Relaxed structures: Pm-3m SmRh(110) on P6/mmm YGa2(10-11)

4 cells of SmRh(110) on 3 of YGa2(10-11), with [1-1-1] along [11-2-3]; the film is strained by +4.0% and −3.5% in the plane and −0.1% along its normal. The learned potential PET-MAD placed the film on the substrate, for up to three pairs of terminations. DFT then relaxed up to 6 Å on each side of the interface, with the rest of the substrate held and the rest of the film rigid, and the same atoms of each slab alone.

The interface (30 Ga, 20 Rh, 20 Sm and 15 Y atoms), relaxed in r2SCAN+rVV10:
85
Lattice="-2.0819 5.4681 0 -10.4095 -5.4681 0 0 0 38.4" pbc="T T F"
Ga -8.338 -2.125 7.627
Ga -4.174 -2.125 7.627
Ga -2.092 3.343 7.627
Y -10.42 -4.147 8.026
Y -8.338 1.321 8.026
Y -4.175 1.321 8.026
Ga -10.419 -0.989 8.277
Ga -6.255 -0.989 8.277
Ga -2.092 -0.989 8.277
Ga -10.414 0.596 10.211
Ga -6.25 0.596 10.211
Ga -2.086 0.596 10.211
Y -8.328 -1.661 10.713
Y -4.164 -1.661 10.713
Y -2.082 3.807 10.713
Ga -10.414 -4.027 11.138
Ga -8.332 1.441 11.138
Ga -4.168 1.442 11.138
Ga -10.409 -2.418 12.928
Ga -6.246 -2.418 12.928
Ga -4.164 3.05 12.928
Y -10.409 0.712 13.379
Y -6.246 0.712 13.379
Y -2.082 0.712 13.379
Ga -8.328 -1.626 13.831
Ga -4.164 -1.625 13.831
Ga -2.082 3.843 13.831
Ga -8.287 -0.057 15.646
Ga -4.158 -0.041 15.646
Ga -0.049 -0.016 15.609
Y -10.408 -2.357 16.124
Y -6.222 -2.396 16.078
Y -4.192 3.12 16.15
Ga -10.407 0.741 16.442
Ga -6.233 0.84 16.554
Ga -2.106 0.918 16.588
Ga -8.351 -3.116 18.214
Y -10.348 -5.372 18.593
Y -4.213 -0.169 18.64
Y -8.337 -0.058 18.771
Ga -6.134 2.104 18.773
Ga -2.117 2.228 18.827
Ga -6.246 -2.347 19.114
Ga -4.142 3.607 19.14
Ga -10.338 -2.201 19.458
Rh -0.975 1.32 21.06
Rh -7.25 1.918 21.24
Sm -8.299 -3.68 21.291
Rh -9.377 -0.87 21.443
Rh -3.184 -0.926 21.373
Sm -4.151 1.752 21.465
Sm -1.994 4.242 21.518
Sm -6.32 -0.827 21.577
Sm -10.311 -2.375 23.84
Rh -7.296 -2.285 23.846
Rh -11.403 0.37 23.789
Sm -1.993 0.385 23.8
Sm -6.22 3.155 23.827
Rh -5.117 0.434 23.871
Sm -8.348 0.487 23.871
Rh -3.093 3.091 23.864
Sm -8.278 -3.698 26.273
Rh -9.319 -0.964 26.273
Sm -6.196 -0.964 26.273
Rh -3.073 -0.964 26.273
Rh -7.237 1.77 26.273
Sm -4.114 1.77 26.273
Rh -0.991 1.77 26.273
Sm -2.032 4.504 26.273
Sm -10.357 -2.327 28.614
Sm -8.275 0.407 28.614
Sm -2.029 0.407 28.614
Sm -6.193 3.141 28.614
Rh -7.237 -2.331 28.7
Rh -11.401 0.403 28.7
Rh -5.155 0.403 28.7
Rh -3.073 3.137 28.7
Rh -9.312 -0.965 30.782
Rh -3.066 -0.965 30.782
Rh -7.23 1.769 30.782
Rh -0.984 1.769 30.782
Sm -8.279 -3.693 30.998
Sm -6.197 -0.959 30.998
Sm -4.115 1.775 30.998
Sm -2.033 4.509 30.998

The strained slab of Pm-3m SmRh(110) alone (20 Rh and 20 Sm atoms), relaxed in r2SCAN+rVV10:
40
Lattice="-2.0819 5.4681 0 -10.4095 -5.4681 0 0 0 23.04" pbc="T T F"
Sm -8.294 -3.707 6.577
Sm -6.21 -0.975 6.576
Sm -4.13 1.76 6.576
Sm -2.046 4.493 6.576
Rh -9.332 -0.974 6.866
Rh -3.085 -0.976 6.866
Rh -7.249 1.759 6.866
Rh -1.005 1.761 6.866
Rh -7.252 -2.34 8.978
Rh -11.416 0.394 8.978
Rh -5.17 0.394 8.978
Rh -3.088 3.128 8.978
Sm -10.375 -2.339 9.08
Sm -8.293 0.395 9.079
Sm -2.047 0.394 9.079
Sm -6.211 3.128 9.08
Sm -8.295 -3.706 11.523
Rh -9.336 -0.972 11.523
Sm -6.213 -0.972 11.523
Rh -3.09 -0.972 11.523
Rh -7.254 1.762 11.523
Sm -4.131 1.762 11.523
Rh -1.008 1.762 11.523
Sm -2.049 4.496 11.523
Sm -10.374 -2.335 13.865
Sm -8.292 0.399 13.865
Sm -2.046 0.399 13.865
Sm -6.21 3.133 13.865
Rh -7.255 -2.339 13.95
Rh -11.418 0.395 13.95
Rh -5.173 0.395 13.95
Rh -3.091 3.129 13.95
Rh -9.329 -0.973 16.033
Rh -3.084 -0.973 16.033
Rh -7.247 1.761 16.033
Rh -1.002 1.761 16.033
Sm -8.296 -3.701 16.248
Sm -6.214 -0.967 16.248
Sm -4.132 1.767 16.248
Sm -2.05 4.501 16.248
